Relaxed structures from a DFT study of an As dangling bond (backed by one As, one Ga and one In) near the interface of Al2O3 on As-terminated In0.5Ga0.5As(001)

They can include metastable forms and reference structures, such as a clean host or a free molecule. Learned potentials proposed many of the starting structures, and made any amorphous part.

A reaction's end (Al58As56Ga24H5In24O81, charge +1), relaxed in r2SCAN:
248
Lattice="11.849 0 0 0 11.7451 0 -0.5169 -0.4714 31.2563" pbc="T T T"
As 0.937 0.739 0.216
As 7.94 2.062 0.249
As 4.141 4.681 0.205
As 8.119 7.74 0.243
As 10.649 4.812 0.366
H 5.253 5.7 0.407
As 0.667 6.487 0.458
As 3.487 9.362 0.633
As 9.605 9.696 0.634
In 11.799 2.75 1.563
In 5.799 8.71 1.565
Ga 2.652 11.467 1.606
In 5.721 2.923 1.707
Ga 8.526 -0.008 1.756
Ga 9.011 5.925 1.833
Ga 2.615 5.701 1.889
In 11.698 8.59 1.871
As 4.101 1.292 3.024
As 10.087 1.378 3.112
As 7.394 4.412 3.108
As 4.18 7.177 3.173
As 7.257 10.162 3.216
As 1.413 4.109 3.294
As 1.393 10.122 3.295
As 10.136 7.268 3.498
Ga 8.692 2.824 4.577
In 5.656 11.652 4.649
Ga 2.843 2.717 4.679
In 5.714 5.709 4.688
Ga 2.807 8.629 4.67
In 11.589 11.606 4.669
In 11.716 5.636 4.777
Ga 8.657 8.734 4.766
As 1.419 1.284 6.13
As 7.324 1.354 6.081
As 4.124 10.138 6.145
As 4.169 4.195 6.165
As 10.022 4.22 6.162
As 1.454 7.176 6.166
As 7.285 7.217 6.162
As 10.039 10.168 6.204
Ga 8.668 -0.097 7.601
In 5.764 2.761 7.648
In 11.673 2.766 7.6
Ga 2.793 5.692 7.601
Ga 8.67 5.742 7.602
In 11.667 8.646 7.617
In 5.717 8.691 7.647
Ga 2.759 11.575 7.625
As 4.142 1.292 9.102
As 10.056 1.322 9.072
As 1.407 4.258 9.072
As 7.326 4.282 9.101
As 4.127 7.167 9.073
As 10.039 7.194 9.087
As 1.406 10.116 9.105
As 7.33 10.175 9.09
In 11.648 -0.145 10.548
Ga 2.776 2.791 10.527
Ga 8.719 2.811 10.52
In 11.62 5.693 10.543
Ga 2.764 8.607 10.543
In 5.748 -0.144 10.608
In 5.697 5.725 10.576
Ga 8.688 8.7 10.551
As 1.383 1.368 11.992
As 7.361 1.398 12.023
As 1.358 7.158 12.01
As 7.298 7.221 12.007
As 4.171 10.039 12.001
As 10.069 10.154 12.047
As 4.117 4.231 12.06
As 10.071 4.2 12.054
Ga 2.783 -0.168 13.308
Ga 8.652 5.709 13.395
Ga 8.753 -0.029 13.476
Ga 2.667 5.661 13.48
In -0.193 8.647 13.506
In -0.165 2.779 13.594
In 5.786 2.832 13.553
In 5.744 8.629 13.597
As 4.126 1.239 14.799
As 1.416 10.242 14.835
As 4 7.1 14.946
As 9.96 7.137 14.875
As 7.407 10.263 14.896
As 10.13 1.326 15.139
As 1.39 4.233 15.145
As 7.315 4.415 15.052
Ga 2.845 8.849 16.275
Ga 8.781 8.777 16.317
In 5.623 -0.206 16.367
Ga 2.768 2.506 16.421
Ga 8.702 2.918 16.432
In 11.52 5.769 16.461
In -0.102 -0.24 16.629
In 5.521 5.703 16.577
As 0.739 7.962 17.51
As 6.564 7.971 17.499
H 8.422 0.329 17.733
As 7.322 1.373 17.749
As 2.106 0.577 17.812
As 4.553 3.492 17.781
As 4.655 9.601 17.886
As 10.631 9.454 17.951
As 9.996 4.503 18.239
H 1.034 7.606 18.968
Al 3.001 3.983 19.434
O 9.613 -0.224 19.741
O 1.407 4.709 19.775
O 6.888 5.882 19.774
Al -0.167 3.764 19.859
Al 6.941 7.864 19.869
O 0.019 1.977 20.015
Al 8.637 5.707 19.95
Al 1.594 1.063 20.109
Al 7.478 1.789 20.16
O 6.935 9.645 20.152
O 4.485 0.398 20.306
H 2.599 8.15 20.334
O 8.747 7.497 20.384
Al 10.407 1.067 20.499
O 9.152 2.357 20.52
O 3.831 5.216 20.55
Al 8.309 10.716 20.493
Al 5.612 10.866 20.547
Al 4.518 2.024 20.707
O 2.739 2.546 20.688
O 6.123 2.849 20.685
O 7.101 0.212 20.901
Al 5.518 5.736 20.851
Al 2.151 5.858 21.043
O 5.554 7.511 21.111
O 2.8 7.651 21.145
O 1.198 -0.14 21.311
O 11.153 3.939 21.578
O 8.736 4.98 21.593
O 0.497 6.442 21.669
Al 9.731 8.294 21.658
O 11.423 8.912 21.924
O 9.056 9.921 21.884
Al 9.34 3.352 22.01
Al 4.317 8.359 22.035
O 4.755 10.078 21.985
O 10.529 0.729 22.272
O 6.247 5.14 22.397
Al 0.636 10.415 22.391
O 4.446 2.67 22.478
Al 6.196 3.34 22.453
O 2.064 4.811 22.509
O 7.805 2.559 22.636
Al 2.744 3.206 22.691
Al 0.249 4.962 22.655
Al 0.787 7.852 22.671
Al 7.919 5.912 22.916
O 9.279 7.178 22.98
O 1.837 9.283 23.05
Al 9.735 10.865 23.225
Al 11.422 1.851 23.332
O 1.223 2.518 23.273
Al 4.806 11.008 23.562
O 10.101 2.991 23.655
O 4.093 7.681 23.671
O 5.903 0.751 23.756
O 11.416 10.756 23.842
O 8.474 0.04 24.013
Al 7.48 1.503 24.023
O 3.536 0.533 24.089
O 7.097 7.081 24.216
O 1.193 7.215 24.239
O 6.136 3.151 24.304
O -0.4 5.134 24.312
O 6.124 9.997 24.339
Al 4.649 1.954 24.426
O 8.322 4.863 24.375
O 9.056 9.45 24.515
O 3.241 3.318 24.595
Al 8.817 7.726 24.628
Al 2.58 8.528 24.597
Al 5.404 7.174 24.776
O 3.747 9.966 24.796
Al 9.955 4.278 24.891
Al 7.703 10.455 24.939
O 0.022 1.435 25.004
Al 6.705 4.611 25.115
Al 1.554 2.454 25.177
O 5.152 5.473 25.25
Al -0.108 -0.248 25.417
Al 0.857 5.853 25.454
Al 3.017 -0.279 25.646
O 7.897 1.669 25.82
Al 3.654 4.615 25.814
O 9.616 6.966 25.934
O 1.371 10.755 25.934
O 2.57 5.935 25.968
Al 5.309 9.848 25.969
O 2.461 1.345 26.245
O 1.022 3.836 26.174
O 4.946 1.983 26.25
O 5.309 8.089 26.292
O 2.263 8.46 26.35
O 9.879 3.448 26.443
O 10.336 0.064 26.48
Al 9.515 1.671 26.629
O 7.092 10.257 26.57
Al 6.556 2.322 26.786
O 6.83 4.084 26.759
O 4.407 11.122 26.84
O 0.336 6.645 26.978
Al 10.626 7.539 27.227
O 11.169 9.243 27.244
O 3.516 3.853 27.449
Al 1.159 9.575 27.361
Al 3.506 2.035 27.527
Al 2.195 7.003 27.498
Al 1.147 3.691 27.962
Al 5.231 7.629 28.045
Al 10.625 10.811 27.981
Al 7.683 10.029 28.239
Al 9.715 3.716 28.329
O 3.867 6.539 28.277
O 8.394 8.476 28.344
O 9.386 1.945 28.391
O 6.901 2.025 28.447
Al 6.775 4.848 28.353
O 6.61 6.584 28.396
O 0.464 11.129 28.362
O 1.839 2.134 28.569
O -0.463 4.134 28.631
Al 4.75 11.22 28.62
O 1.736 5.287 28.711
O 1.782 8.447 28.677
O 9.045 11.123 28.692
O 8.483 4.923 28.75
O 10.342 6.78 28.823
O 4.713 9.177 28.751
O 4.455 1.339 28.887
Al 3.645 4.895 28.993
O 6.542 11.181 28.989
Al 8.452 6.877 29.085
O 2.969 11.039 29.145
Al 7.999 0.805 29.226
O 5.435 4.102 29.21
Al 1.548 0.464 29.341
Al -0.053 5.772 29.292
Al 3.075 9.284 29.588
Al 5.662 2.356 29.72
H 9.509 9.441 30.461

A reaction's end (Al58As56Ga24H5In24O81, charge +1), relaxed in r2SCAN:
248
Lattice="11.849 0 0 0 11.7451 0 -0.5169 -0.4714 31.2563" pbc="T T T"
As 0.91 0.706 0.228
As 7.983 2.069 0.225
As 4.156 4.712 0.208
As 8.13 7.773 0.249
As 10.657 4.846 0.425
H 5.266 5.735 0.397
As 0.687 6.51 0.533
As 3.456 9.335 0.647
As 9.623 9.724 0.633
In 11.812 2.75 1.565
In 5.788 8.733 1.569
Ga 2.642 11.457 1.615
In 5.737 2.928 1.693
Ga 8.543 0.01 1.764
Ga 2.642 5.714 1.921
Ga 9.011 5.954 1.866
In 11.701 8.625 1.902
As 4.106 1.3 3.01
As 10.097 1.394 3.122
As 7.397 4.421 3.109
As 4.198 7.192 3.196
As 7.262 10.18 3.212
As 1.427 4.11 3.3
As 1.403 10.136 3.327
As 10.136 7.3 3.52
Ga 8.698 2.839 4.584
In 5.66 11.669 4.644
Ga 2.855 2.723 4.682
In 5.726 5.714 4.701
Ga 2.818 8.639 4.69
In 11.594 11.627 4.686
In 11.726 5.648 4.771
Ga 8.654 8.759 4.78
As 1.429 1.301 6.138
As 7.326 1.37 6.08
As 4.174 4.204 6.169
As 10.029 4.239 6.161
As 1.457 7.185 6.17
As 7.289 7.233 6.168
As 4.135 10.158 6.15
As 10.041 10.188 6.213
Ga 8.67 -0.076 7.604
In 11.68 2.787 7.602
Ga 2.798 5.703 7.603
Ga 8.678 5.76 7.604
In 11.671 8.661 7.618
Ga 2.767 11.591 7.63
In 5.77 2.775 7.652
In 5.723 8.708 7.653
As 4.146 1.31 9.104
As 10.06 1.343 9.069
As 1.411 4.277 9.073
As 7.331 4.301 9.098
As 4.13 7.182 9.069
As 10.044 7.212 9.087
As 1.411 10.132 9.101
As 7.335 10.195 9.091
In 11.652 -0.126 10.54
Ga 2.779 2.811 10.528
Ga 8.722 2.831 10.517
In 11.626 5.714 10.543
Ga 2.768 8.624 10.538
In 5.752 -0.125 10.607
In 5.702 5.745 10.573
Ga 8.694 8.72 10.55
As 1.383 1.387 11.985
As 7.364 1.419 12.018
As 10.073 4.22 12.046
As 1.36 7.183 12.006
As 7.302 7.242 12
As 4.174 10.056 11.991
As 10.077 10.174 12.041
As 4.119 4.254 12.055
Ga 2.784 -0.153 13.294
Ga 8.657 5.731 13.387
Ga 8.757 -0.01 13.466
In 5.786 2.853 13.546
Ga 2.671 5.689 13.474
In -0.186 8.673 13.507
In -0.168 2.798 13.586
In 5.75 8.653 13.589
As 4.126 1.254 14.778
As 1.427 10.266 14.834
As 4.001 7.136 14.936
As 9.961 7.162 14.865
As 7.414 10.285 14.885
As 7.311 4.444 15.037
As 10.128 1.346 15.132
As 1.386 4.259 15.125
In 5.621 -0.19 16.348
Ga 8.787 8.802 16.311
Ga 2.851 8.873 16.286
Ga 2.776 2.541 16.387
Ga 8.684 2.935 16.41
In 11.527 5.802 16.446
In -0.098 -0.218 16.619
In 5.516 5.74 16.563
As 0.752 7.979 17.507
As 6.58 7.994 17.5
H 8.409 0.353 17.719
As 7.305 1.394 17.735
As 4.565 3.518 17.728
As 2.101 0.628 17.802
As 10.644 9.473 17.937
As 4.679 9.63 17.882
As 9.986 4.535 18.217
H 1.076 7.663 18.96
Al 3.001 3.939 19.392
O 9.578 -0.23 19.708
Al -0.193 3.759 19.822
O 1.415 4.687 19.807
O 6.873 5.909 19.792
Al 8.621 5.712 19.946
Al 6.903 7.852 19.883
O -0.023 1.981 20
Al 1.568 1.091 20.098
Al 7.44 1.763 20.152
O 6.925 9.613 20.196
O 4.467 0.37 20.346
O 8.774 7.49 20.386
Al 10.365 1.061 20.471
O 9.105 2.341 20.522
O 3.87 5.154 20.498
Al 8.298 10.692 20.484
Al 5.582 10.821 20.572
O 2.75 2.539 20.675
O 6.089 2.81 20.725
Al 4.494 1.982 20.779
O 7.087 0.184 20.901
Al 5.502 5.742 20.862
Al 2.275 5.819 21.044
H -0.238 6.339 20.977
O 5.442 7.509 21.081
O 1.139 -0.056 21.34
O 2.606 7.524 21.392
O 11.049 4.014 21.49
O 8.678 4.965 21.577
O 0.402 6.283 21.695
Al 9.768 8.284 21.671
O -0.314 8.822 21.798
O 9.111 9.91 21.857
Al 9.326 3.355 22.001
Al 4.143 8.327 22.002
O 4.718 10.042 22
O 10.482 0.702 22.25
Al 0.634 10.401 22.34
O 6.221 5.133 22.411
Al 1.105 7.883 22.408
O 4.409 2.663 22.535
Al 6.186 3.333 22.478
O 2.175 4.906 22.562
O 7.807 2.568 22.674
Al 2.724 3.241 22.719
Al 0.351 4.606 22.725
O 1.006 2.842 22.946
Al 7.912 5.881 22.918
O 9.229 7.175 22.977
O 1.938 9.423 23.001
Al 11.461 1.813 23.23
Al 9.723 10.874 23.198
Al 4.793 10.978 23.568
O 10.17 2.973 23.652
O 4.078 7.715 23.702
O 5.892 0.746 23.753
O 11.385 10.656 23.785
O 8.473 0.026 24.021
Al 7.476 1.486 24.029
O 1.208 7.364 24.087
O 3.524 0.521 24.157
O 6.104 3.165 24.326
O -0.339 5.123 24.331
O 7.062 6.972 24.286
O 6.139 9.993 24.337
Al 4.644 1.929 24.448
O 8.34 4.821 24.359
O 9.044 9.415 24.496
O 3.097 3.211 24.639
Al 8.793 7.694 24.638
Al 2.583 8.6 24.57
O 0.389 1.243 24.699
Al 5.345 7.147 24.783
O 3.791 9.961 24.841
Al 9.99 4.281 24.893
Al 7.715 10.427 24.926
Al 6.678 4.666 25.096
O 5.047 5.441 25.249
Al -0.031 -0.33 25.314
Al 0.746 6.191 25.315
Al 1.621 2.306 25.418
Al 3.075 -0.335 25.719
O 7.896 1.672 25.815
Al 3.553 4.586 25.82
O 2.362 5.808 25.937
O 9.607 6.95 25.94
O 1.412 10.662 25.899
Al 5.357 9.812 25.975
O 4.938 1.988 26.271
O 5.322 8.061 26.305
O 2.281 8.378 26.322
O 10.489 0.196 26.406
O 2.511 1.198 26.447
O 0.882 3.482 26.389
O 9.859 3.466 26.454
Al 9.507 1.7 26.629
O 7.142 10.191 26.562
O 6.824 4.126 26.744
Al 6.555 2.359 26.764
O 0.262 6.774 26.915
O 4.483 11.067 26.886
O 11.157 9.299 27.213
Al 10.515 7.608 27.291
Al 1.162 9.512 27.332
O 3.5 3.831 27.462
Al 2.116 6.93 27.493
Al 3.545 2.016 27.637
Al 10.709 10.898 27.922
Al 5.194 7.6 28.045
Al 1.095 3.608 28.097
O 3.836 6.487 28.215
Al 7.779 9.97 28.205
Al 9.703 3.714 28.333
Al 6.766 4.87 28.346
O 8.556 8.417 28.265
O 0.542 11.13 28.348
O 9.399 1.936 28.391
O 6.926 2.002 28.411
O 6.605 6.608 28.432
O 9.102 11.128 28.593
O 1.921 2.129 28.738
O 1.673 5.292 28.711
O 1.783 8.426 28.662
Al 4.808 11.162 28.662
O 11.35 4.089 28.764
O 8.471 4.92 28.766
O 4.715 9.13 28.796
O 4.528 1.293 28.941
O 10.365 6.747 28.87
Al 3.633 4.872 28.989
O 6.621 11.102 28.99
Al 8.477 6.852 29.123
Al 8.017 0.771 29.192
O 5.446 4.081 29.199
O 3.025 11.019 29.202
Al 1.601 0.429 29.392
Al -0.085 5.73 29.402
Al 3.066 9.256 29.599
Al 5.73 2.346 29.722
H 9.539 9.473 30.463

A reaction's end (Al58As56Ga24H5In24O81, charge +1), relaxed in r2SCAN:
248
Lattice="11.849 0 0 0 11.7451 0 -0.5169 -0.4714 31.2563" pbc="T T T"
As 0.901 0.707 0.233
As 7.999 2.08 0.221
As 4.167 4.73 0.222
As 8.125 7.781 0.251
As 10.643 4.855 0.427
H 5.272 5.757 0.418
As 0.675 6.513 0.516
As 9.617 9.734 0.63
As 3.457 9.357 0.669
In 11.804 2.761 1.558
In 5.795 8.749 1.559
Ga 2.637 11.479 1.625
In 5.74 2.941 1.674
Ga 8.54 0.022 1.752
Ga 2.628 5.73 1.908
Ga 9.006 5.966 1.869
In 11.702 8.632 1.88
As 4.102 1.324 3.004
As 10.086 1.41 3.116
As 7.388 4.433 3.103
As 4.179 7.213 3.184
As 7.254 10.199 3.208
As 1.415 4.126 3.291
As 1.387 10.148 3.32
As 10.13 7.324 3.512
In 5.645 -0.06 4.631
Ga 8.686 2.856 4.572
Ga 2.844 2.743 4.669
In 5.712 5.731 4.68
Ga 2.801 8.656 4.679
In 11.58 11.643 4.671
In 11.71 5.664 4.755
Ga 8.643 8.779 4.766
As 1.414 1.321 6.121
As 7.309 1.389 6.067
As 10.012 4.26 6.148
As 7.271 7.251 6.149
As 4.115 10.179 6.137
As 4.155 4.23 6.153
As 1.435 7.205 6.158
As 10.025 10.211 6.197
Ga 8.654 -0.057 7.582
In 5.752 2.799 7.629
In 11.663 2.805 7.58
Ga 2.776 5.724 7.582
Ga 8.655 5.779 7.584
In 5.7 8.724 7.629
In 11.649 8.684 7.598
Ga 2.748 11.614 7.612
As 10.038 1.366 9.047
As 4.101 7.204 9.046
As 4.121 1.341 9.083
As 1.388 4.3 9.051
As 7.305 4.324 9.081
As 10.015 7.237 9.063
As 1.383 10.16 9.082
As 7.315 10.213 9.059
In 11.632 -0.093 10.523
Ga 2.756 2.841 10.506
Ga 8.698 2.851 10.49
In 11.597 5.739 10.509
In 5.665 5.763 10.549
Ga 2.736 8.646 10.507
Ga 8.657 8.736 10.522
In 5.745 -0.092 10.565
As 4.155 10.092 11.928
As 1.353 1.432 11.968
As 7.343 1.443 11.997
As 4.09 4.275 12.041
As 10.04 4.252 12.011
As 1.327 7.204 11.979
As 7.26 7.261 11.977
As 10.043 10.196 12.003
Ga 2.782 -0.118 13.234
Ga 8.742 0.008 13.434
Ga 8.6 5.732 13.355
In 5.767 2.877 13.529
Ga 2.626 5.704 13.452
In 5.691 8.682 13.542
In 11.613 8.69 13.463
In -0.201 2.86 13.57
As 4.107 1.279 14.746
As 1.395 10.313 14.73
As 9.923 7.147 14.82
As 7.344 10.336 14.843
As 3.94 7.17 14.9
As 7.282 4.454 15.029
As 10.064 1.415 15.101
As 1.344 4.308 15.137
Ga 8.509 8.666 16.191
Ga 2.842 8.962 16.22
In 5.589 -0.137 16.358
Ga 2.777 2.583 16.363
In -0.007 0.004 16.495
Ga 8.656 2.985 16.472
In 5.443 5.737 16.506
In 11.467 5.836 16.506
As 0.677 8.106 17.427
As 10.703 9.509 17.411
As 6.482 7.969 17.519
H 8.404 0.365 17.748
As 4.542 3.565 17.698
As 2.15 0.624 17.772
As 7.289 1.398 17.772
As 4.623 9.652 17.826
As 9.944 4.495 18.218
Al 3.002 3.965 19.418
H 11.004 7.103 19.511
O 9.674 11.406 19.699
O 1.398 4.651 19.814
O 6.83 5.917 19.799
Al -0.198 3.763 19.867
Al 8.583 5.708 19.95
Al 6.884 7.852 19.922
O -0.024 1.966 19.955
Al 1.565 1.087 20.072
H 11.317 6.785 20.113
Al 7.429 1.754 20.209
O 6.928 9.63 20.16
O 4.555 0.346 20.316
O 8.717 7.497 20.384
Al 10.389 1.015 20.459
O 9.113 2.286 20.518
O 3.835 5.181 20.498
Al 8.351 10.652 20.486
O 2.781 2.483 20.551
O 6.055 2.784 20.743
Al 5.658 10.834 20.674
Al 4.471 1.94 20.815
Al 5.455 5.766 20.883
O 7.171 0.162 20.964
Al 2.188 5.838 21.1
O 5.438 7.537 21.111
O 1.161 -0.092 21.294
O 2.622 7.543 21.386
O 11.038 3.943 21.532
O 8.659 4.926 21.555
Al 9.824 8.206 21.661
O 0.479 6.248 21.773
O -0.298 8.826 21.815
O 9.132 9.845 21.856
Al 9.335 3.322 22.002
Al 4.103 8.343 22.031
O 4.744 10.053 22.04
O 10.514 0.688 22.24
Al 0.675 10.362 22.321
O 6.206 5.127 22.41
Al 1.078 7.8 22.426
Al 6.163 3.327 22.491
O 4.375 2.624 22.555
O 2.28 4.907 22.629
O 7.789 2.55 22.655
Al 0.372 4.706 22.697
O 1.025 2.862 22.93
Al 2.736 3.269 22.859
Al 7.913 5.842 22.909
O 9.212 7.136 22.973
O 1.978 9.397 23
Al -0.365 1.834 23.213
Al 9.759 10.833 23.178
Al 4.806 10.967 23.613
O 10.142 2.916 23.682
O 4.076 7.716 23.73
O 5.915 0.739 23.77
O 11.416 10.641 23.776
O 8.504 -0.013 24.008
Al 7.519 1.451 24.01
O 3.549 0.511 24.202
O 1.173 7.421 24.17
O 6.085 3.185 24.332
O 8.352 4.79 24.345
O 7.057 6.902 24.332
O -0.33 5.1 24.359
O 6.158 9.978 24.357
Al 4.67 1.914 24.481
O 9.059 9.371 24.504
Al 8.803 7.652 24.641
Al 2.57 8.604 24.591
O 0.423 1.238 24.683
O 3.104 3.189 24.707
Al 5.333 7.141 24.808
Al 10.001 4.255 24.885
O 3.809 9.951 24.873
Al 7.745 10.399 24.929
Al 6.679 4.7 25.089
Al -0.007 -0.335 25.293
O 5.03 5.442 25.281
Al 0.724 6.195 25.345
Al 1.624 2.277 25.472
Al 3.092 -0.352 25.754
O 7.923 1.667 25.795
Al 3.548 4.59 25.854
O 1.423 10.649 25.908
O 2.342 5.796 25.971
O 9.624 6.933 25.954
Al 5.38 9.805 25.997
O 4.962 1.972 26.296
O 5.343 8.057 26.331
O 10.519 0.197 26.399
O 0.878 3.442 26.442
O 2.313 8.38 26.363
O 2.526 1.172 26.495
O 9.869 3.468 26.461
Al 9.534 1.699 26.616
O 7.168 10.194 26.571
Al 6.587 2.366 26.744
O 6.839 4.134 26.736
O 4.505 11.053 26.916
O 0.265 6.766 26.973
O 11.168 9.296 27.228
Al 10.504 7.616 27.31
Al 1.172 9.502 27.349
O 3.517 3.82 27.488
Al 2.129 6.929 27.51
Al 3.572 2.007 27.661
Al 10.733 10.904 27.915
Al 1.105 3.59 28.142
Al 5.205 7.595 28.066
O 3.848 6.482 28.234
Al 7.804 9.967 28.208
Al 9.716 3.712 28.325
Al 6.778 4.863 28.343
O 8.572 8.409 28.263
O 9.423 1.928 28.385
O 6.951 1.999 28.394
O 6.618 6.602 28.449
O 0.562 11.125 28.362
O 9.127 11.125 28.593
O 1.693 5.275 28.74
O 1.787 8.419 28.693
Al 4.83 11.152 28.687
O 1.947 2.123 28.781
O 11.355 4.093 28.786
O 8.48 4.911 28.771
O 4.729 9.119 28.831
O 10.357 6.749 28.889
O 4.553 1.283 28.965
Al 3.643 4.866 29.004
O 6.648 11.095 29.004
Al 8.478 6.843 29.125
Al 8.044 0.772 29.179
O 5.466 4.074 29.211
O 3.044 11.015 29.229
Al 1.618 0.421 29.407
Al -0.068 5.748 29.37
Al 3.075 9.251 29.615
Al 5.766 2.34 29.71
H 9.519 9.488 30.457

A reaction's end (Al58As56Ga24H5In24O81, charge +1), relaxed in r2SCAN:
248
Lattice="11.849 0 0 0 11.7451 0 -0.5169 -0.4714 31.2563" pbc="T T T"
As 0.921 0.728 0.227
As 4.136 4.702 0.209
As 7.952 2.074 0.257
As 8.121 7.743 0.258
As 10.654 4.837 0.407
H 5.248 5.722 0.404
As 0.677 6.504 0.518
As 3.468 9.348 0.637
As 9.606 9.7 0.644
In 11.804 2.752 1.566
In 5.793 8.719 1.559
Ga 2.647 11.462 1.605
In 5.722 2.931 1.699
Ga 8.526 0.001 1.755
Ga 2.629 5.708 1.916
Ga 9.006 5.937 1.861
In 11.69 8.612 1.901
As 4.104 1.294 3.014
As 10.089 1.382 3.114
As 7.391 4.414 3.113
As 4.191 7.186 3.185
As 7.257 10.166 3.212
As 1.42 4.104 3.301
As 1.401 10.13 3.311
As 10.135 7.278 3.519
Ga 8.693 2.826 4.575
In 5.659 11.658 4.64
Ga 2.851 2.714 4.677
In 5.72 5.713 4.693
Ga 2.814 8.633 4.675
In 11.591 11.616 4.671
In 11.723 5.635 4.775
Ga 8.654 8.745 4.77
As 1.427 1.285 6.128
As 7.327 1.355 6.076
As 4.132 10.144 6.142
As 4.174 4.194 6.161
As 10.026 4.221 6.157
As 1.46 7.176 6.163
As 7.29 7.22 6.164
As 10.043 10.174 6.202
Ga 8.673 -0.093 7.594
In 5.77 2.763 7.64
In 11.679 2.768 7.589
Ga 2.8 5.691 7.593
Ga 8.677 5.743 7.594
In 11.673 8.648 7.607
In 5.722 8.695 7.641
Ga 2.766 11.575 7.618
As 4.148 1.293 9.091
As 10.064 1.324 9.061
As 1.415 4.256 9.059
As 7.334 4.283 9.091
As 4.134 7.167 9.061
As 10.048 7.194 9.075
As 1.414 10.115 9.094
As 7.338 10.176 9.08
In 11.657 -0.144 10.53
Ga 2.78 2.79 10.512
Ga 8.726 2.81 10.504
In 11.631 5.692 10.523
Ga 2.773 8.608 10.528
Ga 8.698 8.699 10.534
In 5.756 -0.141 10.591
In 5.705 5.728 10.561
As 1.391 1.366 11.977
As 7.372 1.396 12.005
As 4.123 4.23 12.038
As 10.084 4.196 12.032
As 1.368 7.154 11.988
As 7.311 7.22 11.989
As 4.18 10.043 11.98
As 10.08 10.152 12.025
Ga 2.793 -0.17 13.29
Ga 8.667 5.703 13.366
Ga 8.763 -0.034 13.452
In 5.792 2.831 13.525
Ga 2.68 5.662 13.455
In -0.178 8.649 13.476
In -0.165 2.77 13.575
In 5.764 8.642 13.57
As 4.144 1.236 14.773
As 9.956 7.155 14.843
As 1.43 10.231 14.81
As 4.016 7.113 14.902
As 7.424 10.268 14.88
As 7.325 4.415 15.016
As 10.134 1.314 15.123
As 1.398 4.226 15.115
Ga 2.879 8.852 16.245
In 5.633 -0.212 16.349
Ga 8.788 8.785 16.316
Ga 2.787 2.505 16.389
Ga 8.67 2.887 16.394
In 11.516 5.78 16.39
In 5.554 5.749 16.522
In -0.092 11.484 16.602
As 0.777 7.945 17.494
As 6.592 7.985 17.506
H 8.422 0.328 17.746
As 4.594 3.542 17.691
As 2.117 0.568 17.762
As 7.317 1.368 17.763
As 10.655 9.434 17.943
As 4.67 9.603 17.858
As 9.949 4.544 18.198
H 1.119 5.334 18.857
H 1.117 7.649 18.952
Al 3.09 3.953 19.384
O 1.367 4.715 19.581
O 9.604 -0.257 19.745
Al 11.491 3.662 19.828
O 6.884 5.905 19.802
O -0.025 1.937 19.947
Al 6.926 7.866 19.895
Al 1.577 1.058 20.045
Al 8.634 5.727 19.969
Al 7.468 1.772 20.186
O 6.931 9.637 20.185
O 4.493 0.37 20.321
O 8.771 7.501 20.398
Al 10.401 1.016 20.525
O 9.159 2.343 20.528
O 2.734 2.549 20.538
O 3.809 5.214 20.513
Al 8.319 10.682 20.527
Al 5.621 10.853 20.616
O 6.087 2.809 20.705
Al 4.479 1.985 20.756
O 7.122 0.195 20.941
Al 5.495 5.764 20.86
Al 2.237 5.928 21.129
O 5.481 7.527 21.089
O 1.137 -0.087 21.28
O 2.687 7.596 21.434
O 11.149 3.908 21.558
O 8.738 4.97 21.598
O 0.476 6.415 21.556
Al 9.838 8.268 21.657
O -0.308 8.913 21.845
O 9.117 9.884 21.891
Al 9.325 3.336 22.032
Al 4.209 8.355 22.035
O 4.76 10.069 22.026
O 10.504 0.744 22.297
O 6.232 5.139 22.389
Al 1.096 7.907 22.391
Al 0.646 10.442 22.382
O 4.382 2.681 22.475
Al 6.167 3.338 22.462
O 2.002 4.75 22.45
O 7.791 2.562 22.644
Al 0.197 5.021 22.598
Al 2.722 3.219 22.842
Al 7.921 5.914 22.92
O 9.3 7.171 22.981
O 1.919 9.439 23.057
O 1.233 2.444 23.334
Al 9.727 10.835 23.251
Al 11.409 1.843 23.366
Al 4.805 11.001 23.594
O 5.891 0.771 23.74
O 10.116 3.026 23.666
O 4.128 7.738 23.725
O 11.407 10.74 23.835
O 8.473 0.033 24.023
Al 7.476 1.491 24.022
O 3.539 0.536 24.131
O 1.264 7.294 24.063
O 7.101 7.081 24.214
O 6.101 3.169 24.303
O -0.387 5.188 24.286
O 8.313 4.86 24.377
O 6.144 10.034 24.385
Al 4.648 1.947 24.47
O 9.062 9.447 24.533
O 3.235 3.319 24.639
Al 8.822 7.722 24.622
Al 2.594 8.588 24.569
Al 5.413 7.196 24.798
Al 9.97 4.322 24.906
O 3.777 9.985 24.853
O -0.041 1.399 25.04
Al 7.724 10.46 24.986
Al 6.689 4.621 25.123
Al 1.507 2.39 25.25
O 5.135 5.491 25.277
Al 0.831 6.095 25.312
Al -0.136 -0.295 25.425
Al 3.026 -0.288 25.686
O 7.896 1.677 25.812
Al 3.624 4.631 25.839
O 2.487 5.905 25.933
O 9.59 6.951 25.943
O 1.364 10.746 25.94
Al 5.329 9.859 26.008
O 2.466 1.313 26.297
O 4.95 1.982 26.279
O 0.97 3.7 26.251
O 5.342 8.1 26.323
O 2.242 8.438 26.319
O 9.865 3.463 26.444
O 10.302 0.029 26.49
Al 9.53 1.67 26.609
O 7.118 10.26 26.615
Al 6.564 2.325 26.797
O 6.828 4.088 26.766
O 0.305 6.718 26.883
O 4.423 11.124 26.886
Al 10.594 7.544 27.243
O 11.15 9.248 27.256
Al 1.144 9.555 27.347
O 3.512 3.86 27.467
Al 2.145 6.978 27.483
Al 3.499 2.04 27.565
Al 1.106 3.668 27.992
Al 10.624 10.814 28.004
Al 5.213 7.62 28.058
O 3.843 6.524 28.244
Al 9.699 3.71 28.311
Al 7.699 10.011 28.281
O 9.384 1.935 28.374
Al 6.765 4.851 28.362
O 6.599 6.587 28.428
O 8.43 8.458 28.358
O 0.466 11.13 28.37
O 6.905 2.016 28.455
O 1.853 2.136 28.625
O 11.358 4.103 28.695
O 1.682 5.309 28.702
O 1.776 8.443 28.66
O 9.054 11.111 28.74
Al 4.755 11.218 28.66
O 8.474 4.916 28.764
O 10.358 6.754 28.836
O 4.704 9.161 28.782
O 4.46 1.339 28.917
Al 3.626 4.897 28.995
O 6.549 11.164 29.029
Al 8.455 6.861 29.107
Al 8.006 0.8 29.234
O 5.432 4.099 29.222
O 2.973 11.038 29.18
Al 1.548 0.458 29.358
Al -0.087 5.726 29.384
Al 3.059 9.275 29.59
Al 5.672 2.358 29.73
H 9.529 9.428 30.476
